Relaxed structures: InAs0.75Sb0.25/In0.125Al0.875Sb on In0.125Al0.875Sb(110)

Each layer is strained to the substrate's lattice, and an alloy is one quasirandom cell.

Bulk InAs0.75Sb0.25, strained in its (110) plane (12 As, 16 In and 4 Sb atoms), relaxed in r2SCAN+rVV10:
32
Lattice="8.7823 0 0 0 12.42 0 0 0 8.7516" pbc="T T T"
In 0.014 0.003 1.113
As 2.181 4.63 1.14
As 2.176 10.896 1.148
As 6.606 10.894 1.147
As 6.601 4.632 1.153
In 0.004 6.149 1.198
In 4.387 6.131 1.185
In 4.379 12.34 1.198
In 6.589 2.973 3.203
As 0.017 1.528 3.268
As 4.371 1.532 3.266
In 2.189 3.056 3.276
As 0.014 7.793 3.258
As 4.375 7.79 3.26
In 2.182 9.309 3.266
In 6.599 9.289 3.281
As 2.178 4.626 5.422
Sb 6.599 4.635 5.432
In 0.091 6.235 5.361
In 4.295 6.212 5.376
As 2.178 10.899 5.413
As 6.605 10.897 5.413
In 4.393 12.364 5.365
In 0 0.024 5.451
As 0.022 1.525 7.673
Sb 4.378 1.526 7.672
In 2.112 3.173 7.661
Sb 0.014 7.789 7.675
Sb 4.376 7.789 7.675
In 2.196 9.503 7.667
In 6.586 9.48 7.654
In 6.68 3.098 7.756

A superlattice of the two layers (28 Al, 24 As, 36 In and 40 Sb atoms), relaxed in r2SCAN:
128
Lattice="8.7823 0 0 0 12.42 0 0 0 35.06" pbc="T T T"
As 6.582 4.569 1.017
As 2.196 10.753 1.023
In 4.404 6.134 1.12
In 8.769 6.118 1.096
As 6.584 10.723 1.08
In 8.775 12.245 1.123
In 4.397 12.255 1.065
As 2.199 4.643 1.181
In 6.586 2.88 3.077
As 0.019 1.422 3.225
As 4.369 1.419 3.17
In 2.193 2.968 3.234
As 0.013 7.712 3.205
As 4.379 7.708 3.249
In 2.191 9.23 3.206
In 6.592 9.195 3.267
Sb 6.601 4.525 5.334
In 0.09 6.141 5.304
In 4.293 6.101 5.338
In 4.391 12.289 5.308
As 2.172 4.523 5.388
As 2.175 10.821 5.353
As 6.606 10.825 5.374
In 0 12.372 5.425
As 0.022 1.444 7.643
Sb 4.378 1.442 7.629
In 2.111 3.088 7.629
Sb 0.012 7.693 7.629
Sb 4.376 7.692 7.631
In 2.195 9.412 7.603
In 6.584 9.389 7.602
In 6.682 3.018 7.69
As 6.6 4.544 9.85
As 2.18 4.551 9.848
As 2.176 10.806 9.84
As 6.602 10.805 9.842
In 0.01 12.33 9.821
In 4.388 6.05 9.906
In 0 6.069 9.926
In 4.379 12.257 9.917
In 6.587 2.887 11.907
As 0.014 1.436 11.972
As 4.371 1.435 12.006
In 2.188 2.962 11.967
As 0.011 7.705 12.001
As 4.376 7.709 11.984
In 2.181 9.224 11.964
In 6.598 9.206 11.974
As 2.18 4.557 14.087
Sb 6.591 4.555 14.134
In 4.294 6.131 14.101
In 0.086 6.157 14.127
As 2.179 10.81 14.116
As 6.602 10.811 14.104
In 4.391 12.282 14.131
In 8.781 12.352 14.154
As 0.028 1.513 16.313
In 2.128 3.124 16.312
In 6.569 9.369 16.314
Sb 4.37 7.668 16.433
In 2.212 9.414 16.359
Sb 4.367 1.436 16.466
In 6.663 3.031 16.465
Sb 0.018 7.706 16.467
In 0.013 0.151 18.571
Al 4.384 0.063 18.727
Sb 2.178 4.72 18.657
Sb 6.603 4.727 18.73
Al 4.387 6.231 18.667
Al 0.004 6.266 18.701
Sb 2.26 10.924 18.724
Sb 6.526 10.935 18.66
Al 2.207 3.199 20.848
Sb 4.401 7.839 20.817
Sb 8.775 7.858 20.848
Al 6.584 9.382 20.82
Sb 4.395 1.652 20.881
Sb 8.78 1.712 20.907
Al 6.577 3.208 20.918
Al 2.201 9.367 20.878
Sb 2.206 4.848 22.935
Al 8.768 0.044 22.992
Al 4.406 0.052 23.028
Al 4.408 6.331 23.015
Al 8.766 6.322 23.034
Sb 6.584 10.912 23.015
Sb 6.575 4.775 23.075
Sb 2.199 10.943 23.05
Sb 8.698 1.63 25.123
Sb 4.478 1.561 25.225
In 2.215 3.208 25.205
Al 6.572 3.207 25.237
Sb 4.39 7.832 25.218
Sb 0.003 7.853 25.231
Al 2.208 9.383 25.233
Al 6.576 9.376 25.221
Al 4.405 0.067 27.429
In 8.773 0.072 27.439
Sb 6.589 4.743 27.437
Al 4.406 6.308 27.425
Al 8.77 6.312 27.422
Sb 2.281 10.884 27.439
Sb 6.505 10.861 27.442
Sb 2.195 4.811 27.507
Sb 4.393 1.648 29.59
Al 2.213 3.219 29.648
Al 6.572 3.216 29.643
Sb 4.401 7.842 29.615
Sb 8.776 7.873 29.589
Al 2.211 9.384 29.647
Al 6.575 9.379 29.649
Sb 0.002 1.721 29.705
Al 4.405 0.068 31.749
Al 8.77 0.071 31.797
Sb 2.2 4.83 31.771
Sb 6.583 4.762 31.828
Al 4.408 6.319 31.793
Al 8.767 6.321 31.757
Sb 6.588 10.936 31.824
Sb 2.196 10.96 31.825
Sb 4.485 1.586 33.924
Sb 8.78 7.867 33.929
Sb 8.689 1.579 33.982
Al 6.589 3.215 34.024
Sb 4.394 7.878 33.951
Al 2.192 9.403 34.028
In 2.195 3.187 34.052
Al 6.59 9.409 34.053
